Relaxed structures from a DFT study of Mn(MeCp)(CO)3 adsorbed on hydroxylated α-Al2O3(0001), with 15.3 bridging OH per nm²

They can include metastable forms and reference structures, such as a clean host or a free molecule. Learned potentials proposed many of the starting structures, and made any amorphous part.

The free adsorbate (C9H7MnO3), relaxed in r2SCAN+rVV10:
20
C9H7MnO3
Mn -0.262 -0.73 -0.507
C 1.416 0.531 -0.078
C 0.331 0.923 0.754
C 0.336 0.975 2.244
C -0.739 1.319 -0.098
C -0.306 1.185 -1.451
C 1.021 0.699 -1.439
H 2.373 0.172 0.268
H 0.688 1.953 2.578
H -0.663 0.821 2.65
H 0.997 0.218 2.665
H -1.707 1.665 0.229
H -0.895 1.399 -2.329
H 1.624 0.478 -2.306
C -0.665 -1.66 0.948
O -0.916 -2.231 1.917
C -1.77 -1.205 -1.314
O -2.755 -1.482 -1.843
C 0.641 -2.086 -1.212
O 1.253 -2.944 -1.674

A slab (Al49C9H28MnO87), relaxed in r2SCAN+rVV10 with the first 35 atoms held:
174
Lattice="12.5758 0 0 -6.2879 10.891 0 0 0 28" pbc="T T F"
Al 0.001 0 5
Al 8.085 1.556 5
Al 3.594 3.112 5
Al -0.897 4.668 5
Al 7.187 6.224 5
Al 2.696 7.78 5
Al -1.796 9.335 5
O 11.002 0.59 5.137
O 1.299 1.069 5.137
O 3.871 1.453 5.137
O 6.511 2.146 5.137
O 9.383 2.625 5.137
O -0.621 3.009 5.137
O 2.019 3.702 5.137
O 4.892 4.181 5.137
O 7.464 4.565 5.137
O -2.472 5.258 5.137
O 0.401 5.737 5.137
O 2.972 6.121 5.137
O 5.612 6.814 5.137
O -4.091 7.293 5.137
O -1.519 7.677 5.137
O 1.121 8.369 5.137
O 3.994 8.848 5.137
O 6.565 9.233 5.137
O -3.37 9.925 5.137
O -0.498 10.404 5.137
O 2.074 10.789 5.137
Al 5.391 1.038 6.002
Al 0.899 2.594 6.002
Al 8.984 4.149 6.002
Al 4.492 5.705 6.002
Al 0.001 7.261 6.002
Al -4.49 8.817 6.002
Al 3.594 10.373 6.002
Al 2.695 0.521 6.281
Al 10.781 2.075 6.281
Al 6.289 3.631 6.28
Al 1.797 5.187 6.282
Al -2.695 6.742 6.281
Al 5.39 8.298 6.281
Al 0.9 9.854 6.281
O 4.275 0.067 7.279
O 6.791 0.558 7.277
O 9.601 0.931 7.279
O -0.217 1.623 7.281
O 2.297 2.116 7.277
O 5.108 2.489 7.278
O 7.87 3.175 7.282
O 10.382 3.672 7.279
O 0.614 4.047 7.279
O 3.378 4.732 7.279
O 5.891 5.225 7.276
O 8.698 5.6 7.28
O -1.118 6.291 7.284
O 1.396 6.783 7.277
O 4.208 7.156 7.278
O 6.97 7.844 7.279
O -3.094 8.339 7.28
O -0.286 8.712 7.28
O 2.479 9.399 7.28
O 4.995 9.893 7.28
O -4.776 10.267 7.28
Al 7.184 6.222 8.147
Al -1.798 9.338 8.146
Al 0.002 0.002 8.155
Al 8.09 1.551 8.15
Al 3.594 3.111 8.153
Al -0.897 4.667 8.154
Al 2.695 7.776 8.151
Al 5.39 1.041 8.608
Al 0.896 2.599 8.613
Al 8.982 4.144 8.611
Al 4.484 5.703 8.611
Al -0.007 7.265 8.613
Al -4.494 8.818 8.609
Al 3.598 10.369 8.614
O 8.367 0.118 9.464
O 11.194 0.466 9.474
O 1.111 0.965 9.46
O 3.873 1.686 9.457
O 6.7 2.026 9.467
O 9.205 2.516 9.467
O -0.622 3.237 9.466
O 2.202 3.597 9.466
O 4.708 4.075 9.467
O 7.46 4.777 9.464
O -2.296 5.147 9.47
O 0.206 5.638 9.469
O 2.963 6.343 9.457
O 5.795 6.693 9.464
O 8.289 7.186 9.47
O -1.533 7.907 9.471
O 1.303 8.258 9.467
O 3.809 8.741 9.467
O 6.57 9.44 9.474
O -3.191 9.824 9.47
O -0.677 10.299 9.458
Al 2.699 0.553 10.388
Al 10.796 2.066 10.387
Al 6.289 3.609 10.389
Al 1.792 5.189 10.392
Al -2.709 6.745 10.382
Al 5.389 8.285 10.396
Al 0.907 9.851 10.386
Al 8.076 1.569 10.72
Al 3.576 3.147 10.729
Al -0.931 4.702 10.728
Al 7.146 6.2 10.713
Al 2.676 7.796 10.723
Al -1.804 9.375 10.707
Al -6.278 10.886 10.73
O 4.088 0.004 11.607
O 6.946 0.439 11.608
H 4.835 0.626 11.639
O 9.616 1.094 11.576
O -0.404 1.533 11.617
O 2.428 2.033 11.579
H 0.356 2.141 11.635
O 5.112 2.64 11.566
O 7.669 3.085 11.629
O -2.04 3.552 11.616
O 0.609 4.23 11.575
O 3.169 4.664 11.628
O 6.029 5.079 11.607
H 3.911 5.292 11.65
O 8.7 5.785 11.57
O -1.35 6.238 11.621
O 1.544 6.674 11.608
O 4.215 7.316 11.551
O -3.012 8.294 11.599
O -0.286 8.876 11.567
O 2.273 9.318 11.627
O 5.177 9.761 11.627
O -4.734 10.549 11.636
H 8.421 3.701 11.652
H -0.598 6.854 11.652
O 6.741 7.7 11.656
H 7.583 8.167 11.691
H 3.027 9.931 11.66
H -4.315 9.695 11.787
H 7.341 0.148 12.433
H 2.69 1.684 12.432
H -1.631 3.278 12.44
H 6.409 4.818 12.448
H 1.929 6.406 12.446
H 9.762 1.398 12.472
H 5.279 2.893 12.473
H 0.784 4.487 12.48
H 8.863 6.013 12.486
H 4.361 7.511 12.478
H -2.709 8.025 12.471
H -0.119 9.125 12.475
H 5.565 9.463 12.454
H 0.179 0.425 13.59
H -3.381 10.862 13.825
O -3.87 7.732 14.363
O 4.434 7.762 14.474
C 0.251 0.281 14.659
C 2.843 0.345 14.848
H 3.128 1.402 14.839
C -4.711 8.344 14.869
C 5.308 8.356 14.946
H 10.695 0.188 15.319
C 1.466 0.21 15.404
H -2.715 10.707 15.462
C 11.743 0.182 15.578
Mn 6.612 9.279 15.696
C 1.121 0.056 16.774
C 12.272 0.044 16.884
C 6.655 8.193 17.096
H -4.468 10.857 17.591
H 5.417 10.826 17.795
O 6.685 7.509 18.023

A slab (Al49C9H28MnO87), relaxed in r2SCAN+rVV10 with the first 35 atoms held:
174
Lattice="12.5758 0 0 -6.2879 10.891 0 0 0 28" pbc="T T F"
Al 0.001 0 5
Al 8.085 1.556 5
Al 3.594 3.112 5
Al -0.897 4.668 5
Al 7.187 6.224 5
Al 2.696 7.78 5
Al -1.796 9.335 5
O 11.002 0.59 5.137
O 1.299 1.069 5.137
O 3.871 1.453 5.137
O 6.511 2.146 5.137
O 9.383 2.625 5.137
O -0.621 3.009 5.137
O 2.019 3.702 5.137
O 4.892 4.181 5.137
O 7.464 4.565 5.137
O -2.472 5.258 5.137
O 0.401 5.737 5.137
O 2.972 6.121 5.137
O 5.612 6.814 5.137
O -4.091 7.293 5.137
O -1.519 7.677 5.137
O 1.121 8.369 5.137
O 3.994 8.848 5.137
O 6.565 9.233 5.137
O -3.37 9.925 5.137
O -0.498 10.404 5.137
O 2.074 10.789 5.137
Al 5.391 1.038 6.002
Al 0.899 2.594 6.002
Al 8.984 4.149 6.002
Al 4.492 5.705 6.002
Al 0.001 7.261 6.002
Al -4.49 8.817 6.002
Al 3.594 10.373 6.002
Al 2.696 0.519 6.281
Al 10.779 2.075 6.281
Al 6.288 3.631 6.282
Al 1.796 5.186 6.28
Al -2.694 6.743 6.281
Al 5.391 8.299 6.281
Al 0.899 9.855 6.281
O 4.277 0.068 7.282
O 6.789 0.561 7.279
O 9.597 0.931 7.279
O -0.218 1.619 7.28
O 2.297 2.114 7.278
O 5.105 2.492 7.282
O 7.867 3.177 7.282
O 10.38 3.67 7.276
O 0.612 4.044 7.277
O 3.376 4.734 7.28
O 5.889 5.226 7.279
O 8.698 5.6 7.277
O -1.115 6.29 7.279
O 1.399 6.781 7.279
O 4.206 7.155 7.281
O 6.972 7.844 7.28
O -3.089 8.341 7.278
O -0.281 8.713 7.278
O 2.48 9.399 7.283
O 4.992 9.891 7.28
O -4.774 10.267 7.278
Al -0.899 4.665 8.149
Al 7.187 6.222 8.149
Al 2.694 7.775 8.149
Al 8.085 1.555 8.152
Al 3.591 3.111 8.153
Al -1.791 9.339 8.153
Al -6.285 10.888 8.152
Al 5.388 1.045 8.618
Al 0.891 2.589 8.612
Al 8.978 4.148 8.611
Al 4.488 5.705 8.608
Al -0.003 7.263 8.608
Al -4.485 8.82 8.61
Al 3.59 10.369 8.612
O 8.36 0.118 9.464
O 11.184 0.469 9.47
O 1.108 0.959 9.464
O 3.872 1.682 9.47
O 6.686 2.04 9.48
O 9.197 2.516 9.46
O -0.63 3.228 9.46
O 2.197 3.59 9.459
O 4.695 4.088 9.478
O 7.464 4.79 9.465
O -2.289 5.147 9.462
O 0.204 5.63 9.46
O 2.966 6.333 9.474
O 5.799 6.706 9.463
O 8.31 7.188 9.462
O -1.514 7.906 9.462
O 1.308 8.256 9.464
O 3.812 8.732 9.474
O 6.57 9.454 9.461
O -3.183 9.817 9.469
O -0.679 10.303 9.467
Al 2.694 0.52 10.399
Al 10.777 2.066 10.385
Al 6.279 3.649 10.418
Al 1.763 5.168 10.38
Al -2.675 6.752 10.386
Al 5.41 8.293 10.37
Al 0.905 9.852 10.39
Al 12.552 0.014 10.725
Al 8.059 1.583 10.72
Al 3.566 3.13 10.722
Al -0.943 4.682 10.722
Al 7.216 6.236 10.718
Al 2.674 7.784 10.713
Al -1.813 9.367 10.725
O 6.95 0.442 11.619
O 9.6 1.094 11.567
O -0.431 1.533 11.627
O 2.425 2.001 11.581
H 0.327 2.143 11.645
O 5.097 2.71 11.614
O 7.668 3.112 11.607
O 10.518 3.546 11.611
H 8.411 3.737 11.639
O 0.587 4.199 11.559
O 6.1 5.138 11.643
O 8.746 5.761 11.551
O -1.311 6.214 11.624
O 1.534 6.666 11.595
H -0.546 6.813 11.64
O 4.226 7.258 11.586
O 6.775 7.758 11.615
O -2.938 8.229 11.605
O -0.272 8.885 11.57
O 2.289 9.302 11.629
O 5.14 9.751 11.607
H 3.038 9.922 11.648
O -4.774 10.43 11.576
O -2.223 10.88 11.63
H 4.801 0.619 11.691
O 3.083 4.617 11.654
H 5.297 5.672 11.67
H 7.52 8.384 11.65
H 3.675 5.365 11.769
H 7.364 0.152 12.436
H -1.65 3.263 12.433
H -2.553 7.941 12.436
H 5.543 9.475 12.434
H 9.772 1.361 12.47
H 2.738 1.78 12.462
H 5.215 3.126 12.472
H 0.793 4.424 12.465
H 8.89 5.964 12.474
H 1.837 6.436 12.477
H 4.322 7.584 12.484
H -0.114 9.153 12.475
H -4.592 10.696 12.478
H 6.992 3.519 13.572
H 6.823 6.263 13.788
O 3.693 6.163 14.304
O 3.217 1.854 14.44
C 6.833 3.613 14.64
C 4.176 5.242 14.81
C 7.158 6.183 14.823
H 8.237 6.368 14.847
C 3.896 2.673 14.893
H 6.512 1.505 15.303
C 6.875 4.831 15.383
H 6.683 6.968 15.413
C 6.608 2.549 15.561
Mn 4.942 3.884 15.645
C 6.662 4.509 16.751
C 6.503 3.094 16.863
C 3.843 4.045 17.026
H 6.63 5.218 17.565
H 6.321 2.545 17.773
O 3.15 4.15 17.941

A slab (Al49C9H28MnO87), relaxed in r2SCAN+rVV10 with the first 35 atoms held:
174
Lattice="12.5758 0 0 -6.2879 10.891 0 0 0 28" pbc="T T F"
Al 0.001 0 5
Al 8.085 1.556 5
Al 3.594 3.112 5
Al -0.897 4.668 5
Al 7.187 6.224 5
Al 2.696 7.78 5
Al -1.796 9.335 5
O 11.002 0.59 5.137
O 1.299 1.069 5.137
O 3.871 1.453 5.137
O 6.511 2.146 5.137
O 9.383 2.625 5.137
O -0.621 3.009 5.137
O 2.019 3.702 5.137
O 4.892 4.181 5.137
O 7.464 4.565 5.137
O -2.472 5.258 5.137
O 0.401 5.737 5.137
O 2.972 6.121 5.137
O 5.612 6.814 5.137
O -4.091 7.293 5.137
O -1.519 7.677 5.137
O 1.121 8.369 5.137
O 3.994 8.848 5.137
O 6.565 9.233 5.137
O -3.37 9.925 5.137
O -0.498 10.404 5.137
O 2.074 10.789 5.137
Al 5.391 1.038 6.002
Al 0.899 2.594 6.002
Al 8.984 4.149 6.002
Al 4.492 5.705 6.002
Al 0.001 7.261 6.002
Al -4.49 8.817 6.002
Al 3.594 10.373 6.002
Al 2.696 0.519 6.281
Al 10.78 2.075 6.281
Al 6.289 3.631 6.281
Al 1.797 5.187 6.281
Al -2.694 6.743 6.281
Al 5.39 8.299 6.281
Al 0.899 9.854 6.281
O 4.275 0.066 7.282
O 6.788 0.56 7.279
O 9.597 0.934 7.279
O -0.215 1.622 7.279
O 2.298 2.115 7.277
O 5.107 2.489 7.28
O 7.868 3.177 7.283
O 10.38 3.672 7.279
O 0.615 4.045 7.278
O 3.378 4.734 7.279
O 5.892 5.227 7.278
O 8.7 5.601 7.28
O -1.116 6.288 7.282
O 1.398 6.782 7.279
O 4.208 7.156 7.279
O 6.97 7.846 7.279
O -3.092 8.339 7.278
O -0.284 8.712 7.28
O 2.478 9.4 7.28
O 4.992 9.894 7.277
O -4.775 10.268 7.28
Al 0 0 8.15
Al 3.594 3.111 8.15
Al 7.188 6.224 8.147
Al 8.086 1.554 8.154
Al -0.897 4.665 8.151
Al 2.696 7.779 8.152
Al -1.795 9.335 8.151
Al 5.388 1.04 8.613
Al 0.897 2.594 8.611
Al 8.981 4.149 8.612
Al 4.488 5.706 8.611
Al -0.002 7.26 8.611
Al -4.494 8.821 8.611
Al 3.591 10.374 8.612
O 8.355 0.12 9.457
O 11.191 0.479 9.459
O 1.114 0.965 9.466
O 3.87 1.677 9.466
O 6.694 2.034 9.475
O 9.194 2.52 9.469
O -0.627 3.231 9.458
O 2.209 3.59 9.459
O 4.708 4.077 9.465
O 7.464 4.79 9.467
O -2.293 5.145 9.478
O 0.212 5.629 9.465
O 2.97 6.344 9.463
O 5.795 6.704 9.465
O 8.299 7.191 9.464
O -1.52 7.901 9.466
O 1.303 8.256 9.469
O 3.805 8.744 9.466
O 6.563 9.456 9.465
O -3.186 9.814 9.471
O -0.684 10.301 9.468
Al 2.696 0.519 10.391
Al 10.781 2.073 10.387
Al 6.289 3.63 10.389
Al 1.799 5.184 10.386
Al -2.694 6.744 10.386
Al 5.387 8.3 10.389
Al 0.902 9.854 10.385
Al 12.554 0.022 10.719
Al 8.067 1.575 10.729
Al 3.573 3.133 10.719
Al -0.911 4.68 10.723
Al 7.159 6.248 10.711
Al 2.67 7.796 10.725
Al -1.816 9.36 10.722
O 9.614 1.101 11.541
O 0.633 4.207 11.544
O 6.947 0.443 11.621
O -0.421 1.543 11.626
O 2.442 2.005 11.605
H 0.334 2.156 11.64
O 5.113 2.658 11.573
O 7.67 3.105 11.634
O -2.042 3.56 11.612
H 8.429 3.714 11.622
O 3.172 4.653 11.624
O 6.038 5.115 11.607
H 3.923 5.27 11.649
O 8.694 5.79 11.589
O -1.308 6.212 11.623
O 1.543 6.666 11.608
H -0.546 6.818 11.64
O 4.214 7.324 11.568
O 6.761 7.767 11.627
O -2.936 8.224 11.617
H 7.504 8.393 11.648
O -0.277 8.883 11.574
O 2.273 9.321 11.626
O 5.132 9.786 11.603
H 3.033 9.927 11.634
O -4.77 10.434 11.57
O -2.22 10.878 11.632
H 4.816 0.607 11.657
H 7.358 0.151 12.438
H -1.678 3.246 12.445
H 6.434 4.842 12.438
H 1.914 6.359 12.439
H -2.52 7.947 12.438
H 9.845 1.151 12.468
H 2.81 1.742 12.451
H 5.258 2.937 12.476
H 0.866 4.299 12.468
H 8.76 6.171 12.465
H 4.38 7.573 12.476
H -0.111 9.168 12.472
H 5.494 9.525 12.453
H -4.609 10.695 12.476
H -2.053 5.426 13.436
H 8.508 3.7 13.883
C -2.477 5.17 14.402
O 10.286 0.883 14.513
O 0.943 3.811 14.552
C 9.036 4.261 14.643
C 10.519 1.932 14.94
C -0.126 3.669 14.969
H -0.244 6.689 15.034
Mn -1.77 3.546 15.605
C -2.029 5.689 15.659
C -0.978 6.731 15.841
H -1.429 7.727 15.825
C 8.82 4.198 16.05
H 8.088 3.591 16.557
C -2.82 5.078 16.668
H -0.457 6.616 16.791
C -1.212 2.87 17.149
H -2.719 5.245 17.73
O -0.865 2.45 18.164

The free adsorbate (C9H7MnO3), relaxed in r2SCAN+rVV10:
20
C9H7MnO3
Mn -0.453 -0.799 0.128
C -0.563 1.071 -0.913
C 0.674 1.015 -0.209
C 2.035 1.145 -0.805
C 0.372 0.879 1.174
C -1.048 0.866 1.324
C -1.622 0.984 0.038
H -0.672 1.166 -1.982
H 2.327 2.197 -0.832
H 2.778 0.606 -0.218
H 2.06 0.762 -1.824
H 1.096 0.803 1.969
H -1.587 0.766 2.253
H -2.677 0.989 -0.188
C 0.855 -1.72 -0.639
O 1.722 -2.284 -1.145
C -0.519 -1.9 1.518
O -0.557 -2.583 2.444
C -1.699 -1.703 -0.755
O -2.522 -2.262 -1.336
